Relaxed structures: amorphous Nb47Ti47Si6 oxide

A learned potential made each cell by melting and quenching, and DFT then relaxed it at 0 K.

A cell of the glass, with its volume free (Nb14O67Si2Ti14), relaxed in r2SCAN+rVV10:
97
Lattice="10.6184 0 0 0 10.6184 0 0 0 10.6184" pbc="T T T"
O 7.722 5.597 0.113
Nb 3.543 3.965 0.38
Si 7.987 7.189 0.374
O 7.83 2.995 0.474
O 3.13 0.179 0.6
Ti 9.169 4.46 0.897
O 5.321 9.04 0.907
O 5.112 3.362 1.016
O 8.633 10.041 0.96
Nb 4.018 7.691 1.087
O 5.459 6.429 1.201
O 6.386 1.029 1.299
O 0.934 7.139 1.503
O 3.164 5.671 1.554
Ti 6.969 9.81 1.616
O 7.517 7.766 1.822
O 10.1 3.199 1.879
O 2.592 3.309 2.036
O 0.981 0.015 2.197
O 9.432 5.809 2.186
Ti 2.784 10.373 2.408
Nb 6.53 2.798 2.459
O 3.116 8.556 2.469
O 7.043 4.562 2.556
Ti 6.383 6.417 2.863
Nb 2.833 4.683 3.248
Ti 10.529 6.773 3.257
O 3.939 0.674 3.419
O 8.013 1.986 3.423
O 10.311 8.602 3.398
O 7.033 10.145 3.405
Ti 9.898 2.639 3.544
Si 0.369 10.046 3.588
O 1.409 5.746 3.688
O 5.356 2.658 3.841
O 4.7 5.348 3.821
O 5.668 7.85 3.789
O 9.915 0.549 4.116
O 1 2.731 4.221
O 7.619 6.475 4.289
O 9.375 4.123 4.407
O 1.767 10.031 4.45
Nb 8.03 0.34 4.799
O 3.162 3.865 5.024
Ti 4.495 1.106 5.098
O 10.069 6.655 5.191
Ti 8.698 5.388 5.505
Nb 6.597 7.808 5.498
O 8.4 9.268 5.5
O 6.361 0.959 5.667
O 6.907 4.228 5.671
Nb 4.883 4.626 5.689
O 4.103 9.963 5.715
Ti 1.62 2.772 5.9
O 2.87 1.38 5.997
O 8.562 1.79 6.125
O 5.516 6.47 6.05
Nb 2.331 9.956 6.423
O 5.027 2.817 6.507
O 0.517 9.198 6.465
Ti 6.897 2.659 6.664
O 8.015 6.956 6.666
O 0.432 1.705 6.778
Nb 9.656 8.076 6.882
O 6.265 9.027 6.961
O 1.334 4.223 7.055
O 9.252 4.617 7.142
O 3.685 5.309 7.062
O 2.774 8.139 7.236
Ti 9.628 1.924 7.905
O 10.445 6.869 8.105
O 2.232 0.19 8.185
O 6.455 4.748 8.287
Nb 0.105 4.836 8.3
Nb 3.315 6.681 8.251
O 8.913 9.052 8.256
O 7.663 2.313 8.354
O 5.069 7.286 8.638
Ti 6.078 9.03 8.729
O 4.579 9.99 8.953
O 10.288 3.174 9.064
O 9.733 0.706 9.181
O 1.778 5.837 9.177
O 5.163 1.827 9.407
Nb 3.414 0.793 9.517
Ti 6.089 5.8 9.521
O 7.099 10.444 9.598
O 4.249 5.212 9.728
O 7.04 7.7 9.778
O 2.769 2.645 9.882
O 0.648 9.104 9.944
Ti 9.532 9.688 9.94
Nb 6.87 1.645 10.042
O 2.912 7.726 10.186
O 10.363 5.308 10.362
Nb 0.761 7.222 10.358
O 9.436 7.719 10.582

A cell of the glass, with its volume free (Nb14O67Si2Ti14), relaxed in r2SCAN+rVV10:
97
Lattice="10.771 0 0 0 10.771 0 0 0 10.771" pbc="T T T"
Nb 9.611 0.761 0.09
O 8.029 6.373 0.154
O 7.78 0.251 0.266
O 0.381 2.124 0.34
O 2.333 8.035 0.566
Ti 6.025 0.52 0.688
Nb 6.507 5.582 0.944
O 5.704 7.363 1.164
O 7.624 4.003 1.264
Ti 1.665 6.555 1.287
O 10.29 10.175 1.254
O 2.88 10.465 1.289
O 1.594 3.977 1.62
O 4.932 4.326 1.635
Nb 3.538 3.204 1.829
O 9.323 2.016 1.87
O 0.135 7.338 2.007
O 4.355 1.519 2.291
O 6.81 1.698 2.25
Ti 0.418 2.585 2.318
Si 7.972 2.835 2.295
O 5.752 10.124 2.262
O 8.175 8.555 2.356
Ti 9.936 8.822 2.436
O 2.949 6.299 2.488
Ti 6.338 8.428 2.471
O 1.802 1.534 2.692
O 6.949 5.933 2.961
Nb 3.063 0.007 3.218
O 10.578 4.034 3.304
O 2.952 8.865 3.328
O 3.119 3.686 3.629
Ti 5.836 1.265 3.846
O 8.109 3.314 3.853
O 5.337 7.802 3.938
Ti 3.331 7.241 4.026
O 10.29 9.698 4.06
O 4.463 0.267 4.467
O 10.441 1.807 4.496
O 5.489 2.915 4.536
Ti 6.403 6.334 4.57
O 1.916 0.001 4.733
Si 4.244 3.955 4.748
O 4.634 5.536 4.703
O 1.674 6.599 4.789
O 7.146 0.361 4.873
Nb 9.656 3.757 4.891
O 7.713 7.626 5.108
O 9.543 5.62 5.237
Nb 0.144 0.2 5.28
O 3.496 7.953 5.872
O 0.702 4.113 5.959
O 3.547 3.623 6.141
Ti 0.601 6.13 6.077
O 7.007 5.487 6.286
O 10.374 7.713 6.486
Nb 7.481 10.394 6.545
O 8.839 2.977 6.6
O 9.439 10.737 6.594
O 1.341 1.625 6.707
Nb 8.467 6.846 6.653
O 6.097 9.074 6.735
O 0.971 9.888 7.062
Nb 1.99 3.36 7.172
Nb 4.434 8.409 7.289
O 3.8 10.209 7.423
O 1.808 6 7.527
O 8.406 8.788 7.512
O 7.011 0.911 7.726
O 9.758 5.648 7.713
Ti 2.327 0.318 7.786
O 4.829 6.483 7.784
O 5.96 3.401 8.047
Nb 10.226 9.133 8.009
O 3.34 1.887 8.225
Nb 7.884 2.733 8.156
Ti 6.264 5.354 8.253
O 7.536 6.735 8.387
O 3.476 4.344 8.518
O 0.941 3.438 8.734
Ti 3.035 6.106 8.82
O 7.986 4.424 9.008
O 3.377 8.048 8.986
Ti 4.452 2.879 9.24
O 10.264 7.692 9.288
O 10.061 10.44 9.356
O 8.96 2.019 9.457
O 2.017 10.542 9.487
Nb 9.336 5.972 9.56
O 5.617 5.232 10.029
O 5.555 1.955 10.409
O 2.163 5.622 10.396
O 5.016 10.033 10.446
Ti 1.212 3.738 10.485
Nb 3.197 9.511 10.534
O 10.475 4.959 10.592
O 3.082 3.002 10.671

A cell of the glass, with its volume free (Nb14O67Si2Ti14), relaxed in r2SCAN+rVV10:
97
Lattice="10.8736 0 0 0 10.8736 0 0 0 10.8736" pbc="T T T"
Nb 2.572 3.342 0.007
Ti 4.224 6.472 0.03
O 2.648 5.546 0.077
O 2.18 9.477 0.109
O 7.868 5.34 0.343
Nb 0.596 6.069 0.477
O 10.018 9.784 0.643
O 6.246 1.766 1.027
O 0.827 4.101 0.973
O 4.608 10.459 1.003
O 5.2 5.184 1.051
O 3.956 7.757 1.312
O 1.272 7.367 1.517
Ti 5.271 3.164 1.627
O 3.301 3.434 1.822
O 7.599 10.255 1.777
Ti 6.896 5.564 1.873
O 6.458 7.31 2.031
Nb 2.216 9.035 2.141
Nb 5.997 0.251 2.237
O 10.34 5.702 2.173
Ti 9.324 9.772 2.28
O 2.381 0.028 2.596
O 9.339 3.016 2.716
Ti 0.152 3.839 2.744
O 6.452 3.899 2.71
O 0.503 9.423 2.931
O 4.631 1.767 2.977
O 1.057 2.17 2.97
Ti 4.985 7.929 2.967
O 9.851 0.41 3.202
O 9.079 8.174 3.166
O 5.479 9.597 3.376
Ti 3.049 2.596 3.554
O 8.021 5.66 3.59
O 3.092 8.338 3.58
Ti 0.925 0.348 3.685
Ti 9.747 6.625 3.67
O 7.182 1.054 3.756
O 1.704 4.362 3.751
Nb 8.745 1.923 4.087
O 4.992 6.454 4.155
O 10.213 4.734 4.563
O 0.525 7.008 4.621
O 4.027 3.764 4.658
O 2.48 1.356 4.898
O 1.368 10.097 5.241
O 10.309 1.475 5.325
Ti 8.124 4.996 5.276
O 8.188 3.172 5.396
Nb 1.103 5.081 5.444
Nb 4.498 5.325 5.527
O 2.744 6.026 5.798
O 8.839 6.703 5.79
Ti 1.053 8.399 5.753
O 6.474 5.174 6.012
O 3.895 9.848 6.32
O 1.31 3.587 6.522
O 10.335 8.674 6.479
Nb 2.651 0.416 6.571
O 7.731 8.997 6.632
Si 10.324 1.275 6.942
Si 8.944 7.918 6.869
O 0.125 5.697 7.119
O 4.973 6.887 7.056
O 9.071 0.336 7.327
O 3.644 1.765 7.311
O 2.067 8.254 7.308
O 0.925 0.743 7.378
O 4.647 4.199 7.41
O 6.394 1.146 7.517
Nb 4.303 8.517 7.709
O 10.001 2.672 7.759
Nb 7.408 10.443 7.862
Nb 0.236 4.129 8.143
Nb 6.144 5.243 8.141
O 8.035 5.382 8.123
O 5.763 9.379 8.343
Nb 5.159 2.323 8.436
O 8.961 7.639 8.497
O 3.013 10.204 8.692
O 6.525 3.525 8.933
O 0.044 9.543 9.048
O 1.685 3.686 9.187
Nb 1.714 8.697 9.239
O 3.621 7.755 9.387
O 5.707 6.255 9.607
O 8.042 10.056 9.554
O 4.86 0.972 9.651
O 1.048 7.036 9.694
O 10.259 4.949 9.771
Ti 8.751 5.98 9.773
Ti 9.502 8.976 9.993
O 4.266 3.355 10.191
Ti 3.509 0.037 10.491
O 2.42 1.462 10.846
O 9.684 7.243 10.868

A cell of the glass, with its volume free (Nb14O67Si2Ti14), relaxed in r2SCAN+rVV10:
97
Lattice="10.9073 0 0 0 10.9073 0 0 0 10.9073" pbc="T T T"
Nb 7.874 4.837 0.177
O 4.404 7.136 0.461
Nb 0.05 5.446 0.626
O 8.528 3.071 0.837
O 0.764 3.735 0.786
O 1.543 0.63 0.922
O 5.035 9.737 0.916
O 3.714 3.135 1.013
O 0.103 8.896 1.006
O 7.637 0.401 1.324
Ti 5.722 0.485 1.331
Nb 2.064 2.409 1.309
Nb 9.634 10.209 1.308
Si 4.395 8.367 1.537
O 9.234 5.59 1.61
Ti 5.411 3.691 1.753
O 2.812 8.54 1.946
O 8.26 8.983 1.869
O 0.818 6.475 2
O 9.968 0.973 2.086
O 6.925 4.919 2.074
Ti 8.348 1.948 2.204
O 4.01 0.801 2.435
O 6.28 2.235 2.367
Ti 1.097 8.215 2.43
O 5.477 8 2.694
O 1.749 2.6 3.092
O 4.527 4.592 3.123
Ti 7.073 8.742 3.214
O 10.689 9.616 3.306
Nb 8.276 5.407 3.465
O 8.793 3.402 3.595
O 7.731 7.163 3.705
O 6.085 10.475 3.692
Nb 3.868 0.123 4.148
O 8.435 1.002 4.093
O 9.984 5.978 4.318
O 1.386 7.498 4.316
O 3.644 9.225 4.285
O 2.242 0.681 4.831
O 2.05 4.64 4.78
Ti 3.951 4.801 4.752
O 8.179 9.578 4.83
Nb 9.952 10.468 4.798
O 10.759 1.364 4.94
Nb 1.592 2.546 5.094
O 7.39 5.055 5.082
O 4.173 6.607 5.092
O 3.63 2.866 5.224
O 10.861 3.692 5.22
Nb 6.952 0.329 5.281
Ti 9.191 2.535 5.251
Ti 2.885 7.851 5.318
Nb 0.494 5.633 5.456
O 4.962 0.768 5.606
O 6.9 2.256 5.593
O 5.254 4.442 6.133
O 10.875 9.619 6.118
Ti 5.209 2.588 6.315
O 6.561 7.701 6.361
O 8.84 0.663 6.465
O 1.999 6.55 6.533
Nb 6.665 5.869 6.682
O 2.706 9.142 6.737
O 8.886 3.395 6.815
O 1.655 2.432 7.012
O 6.521 10.417 6.975
O 10.802 5.452 7.229
O 8.223 5.915 7.585
Ti 7.058 8.917 7.677
Nb 1.192 9.507 7.714
O 5.375 2.455 8.095
O 0.149 0.313 8.228
Ti 9.348 4.399 8.233
Ti 9.139 0.269 8.304
O 5.608 5.723 8.332
O 0.595 7.91 8.281
O 8.702 9.411 8.256
Si 1.364 3.006 8.512
Nb 1.838 6.283 8.48
O 2.196 4.412 8.573
O 10.697 3.249 8.778
O 3.427 7.021 8.889
O 7.843 1.24 9.08
O 5.939 8.606 9.099
O 7.801 3.877 9.271
O 2.005 9.992 9.419
Ti 6.499 2.419 9.525
O 1.845 2.011 9.716
Nb 5.334 6.977 9.711
Ti 0.976 0.36 10.084
O 9.559 5.344 10.112
O 1.085 6.288 10.25
O 9.98 10.845 10.439
O 6.947 6.444 10.582
O 5.567 1.303 10.689
O 6.048 3.883 10.882

A cell of the glass, with its volume free (Nb14O67SiTi15), relaxed in r2SCAN+rVV10:
97
Lattice="10.8407 0 0 0 10.8407 0 0 0 10.8407" pbc="T T T"
Nb 1.466 8.7 0.022
O 0.091 1.951 0.249
Ti 1.201 5.77 0.377
O 7.053 8.482 0.537
O 10.605 4.605 0.621
O 3.417 7.924 0.586
Ti 4.044 1.742 0.833
O 5.049 9.669 0.895
Nb 4.532 4.757 0.961
O 2.703 5.242 1.241
O 0.437 9.829 1.363
Nb 6.818 10.403 1.409
Ti 0.783 0.829 1.525
O 1.058 7.308 1.521
Ti 8.629 7.826 1.477
O 2.575 0.962 1.563
O 5.699 1.338 1.551
O 8.35 3.096 1.93
O 5.25 7.029 1.94
Nb 10.176 3.404 2.041
O 6.044 4.409 2.098
O 7.894 6.346 2.181
O 8.423 9.582 2.232
O 3.944 3.144 2.356
Ti 4.133 8.562 2.399
O 1.182 2.929 2.542
Ti 6.685 2.638 2.628
O 10.202 1.32 2.67
O 2.495 9.245 2.779
O 7.541 0.806 2.91
O 9.878 7.561 3.016
Nb 0.766 8.517 3.214
O 5.609 9.585 3.199
Ti 6.216 6.108 3.333
O 10.183 4.669 3.382
Ti 2.612 3.513 3.506
Nb 9.071 0.176 3.934
Ti 9.082 6.053 3.915
O 4.01 7.52 4.043
O 10.7 9.936 4.011
O 7.613 4.97 4.191
O 2.507 5.205 4.174
O 6.436 2.697 4.346
O 6.921 7.473 4.347
O 5.192 5.123 4.549
O 1.47 7.515 4.617
Si 2.883 6.649 4.83
O 2.737 2.332 4.875
Nb 6.307 9.22 4.943
O 8.09 9.762 5.063
O 9.142 1.4 5.292
O 5.763 0.198 5.487
O 9.466 6.205 5.644
Nb 6.432 4.197 5.676
O 0.989 0.349 6.2
O 0.22 2.883 6.268
O 3.24 6.511 6.418
O 5.388 8.515 6.448
Nb 1.817 2.044 6.504
O 8.316 3.87 6.527
O 5.445 3.032 6.728
Ti 5.554 1.186 6.928
O 6.205 5.746 6.88
Ti 9.173 2.219 7.015
Ti 9.676 5.231 7.171
O 10.362 8.667 7.23
O 3.702 0.914 7.295
O 2.741 3.735 7.26
O 0.635 5.65 7.286
O 7.47 1.558 7.551
Nb 5.173 7.045 7.659
Nb 0.365 10.185 7.706
O 2.193 9.698 7.938
Nb 2.335 5.335 7.962
O 9.636 0.605 8.1
O 9.078 6.37 8.373
O 5.851 10.769 8.367
O 1.332 1.714 8.544
O 9.91 3.433 8.457
O 8.196 9.222 8.729
Ti 7.691 0.106 8.821
O 3.858 6.15 8.772
Nb 3.722 10.472 8.836
O 6.362 7.392 9.018
Ti 9.53 8.052 8.987
O 4.399 8.727 9.144
Ti 0.465 2.929 9.517
O 1.603 4.416 9.637
O 0.101 9.368 9.571
O 1.346 7.009 9.833
O 4.161 0.995 10.047
O 2.453 10.14 10.374
O 7.552 0.3 10.663
O 4.297 3.359 10.675
O 5.452 5.881 10.668
Nb 5.326 7.812 10.685
O 9.578 7.573 10.811

A cell of the glass, with its volume free (Nb14O67Si2Ti14), relaxed in r2SCAN+rVV10:
97
Lattice="10.7756 0 0 0 10.7756 0 0 0 10.7756" pbc="T T T"
O 0.674 4.978 0.277
O 8.645 4.978 0.374
Nb 3.981 0.312 0.533
Nb 1.452 3.17 0.475
O 9.815 0.107 1.041
O 1.811 7.469 1.002
O 10.389 2.689 1.147
O 6.05 5.964 1.084
O 7.328 9.783 1.055
O 2.551 1.749 1.389
Ti 8.763 3.425 1.387
O 3.175 9.886 1.874
O 4.846 1.249 2.041
O 7.492 2.132 2.031
Ti 1.379 5.819 2.011
O 2.025 4.054 2.154
O 10.468 6.272 2.283
O 4.579 3.801 2.391
Nb 8.573 10.255 2.36
O 3.366 6.508 2.542
Nb 5.13 5.7 2.628
Ti 2.72 8.413 2.757
O 9.075 8.618 2.987
Nb 3.326 2.515 3.069
O 8.923 4.057 3.109
O 1.032 8.493 3.209
Ti 6.368 1.573 3.264
O 7.027 10.754 3.485
O 9.691 0.58 3.62
O 5.683 7.262 3.637
Ti 10.311 7.452 3.701
O 1.447 2.241 3.818
O 6.292 4.782 3.893
O 1.353 5.938 4.093
O 3.985 1.286 4.442
O 8.83 6.302 4.484
O 3.536 8.77 4.49
Nb 0.399 0.991 4.628
O 3.319 3.871 4.553
Nb 7.929 4.504 4.652
O 7.277 2.458 4.813
O 1.656 10.476 4.942
Ti 5.033 7.868 5.227
Nb 2.385 5.162 5.422
O 10.452 8.006 5.504
Ti 3.474 10.515 5.482
O 4.126 6.249 5.596
O 5.326 9.998 5.666
O 9.183 3.629 6.023
O 6.987 8.23 5.965
O 10.274 1.388 6.211
Ti 8.422 1.696 6.187
O 1.01 4.07 6.211
Ti 8.428 6.957 6.239
O 7.876 10.736 6.17
O 7.359 5.555 6.301
Si 6.67 9.746 6.559
O 10.036 5.895 6.829
O 1.985 6.717 6.798
Si 10.364 4.304 6.921
Ti 0.377 7.498 7.117
O 4.676 8.031 7.18
O 2.989 10.505 7.211
O 3.401 4.577 7.394
O 2.069 2.013 7.682
O 9.129 8.187 7.656
O 7.831 2.124 7.807
Nb 3.897 6.542 7.821
O 5.196 2.403 8.129
O 0.88 8.989 8.126
O 6.371 9.831 8.14
Nb 3.431 2.974 8.42
O 10.359 3.947 8.521
Ti 1.854 0.31 8.626
O 10.639 0.317 8.719
O 5.416 5.905 8.84
Ti 9.732 9.425 8.844
O 8.365 5.82 8.894
O 0.33 6.652 9.067
O 2.92 7.219 9.243
Nb 6.723 2.244 9.359
O 8.41 10.526 9.581
O 3.416 1.131 9.657
Ti 10.028 5.33 9.687
Nb 6.888 5.821 10.019
O 0.955 1.738 10.101
O 2.871 3.734 10.056
O 6.371 3.865 10.124
O 7.016 7.776 10.055
Nb 1.422 8.163 10.09
Nb 6.611 9.592 10.051
O 2.137 9.914 10.174
O 5.923 0.889 10.386
Ti 9.898 1.146 10.356
O 8.482 2.331 10.366
O 10.344 8.659 10.372
O 4.799 9.483 10.659
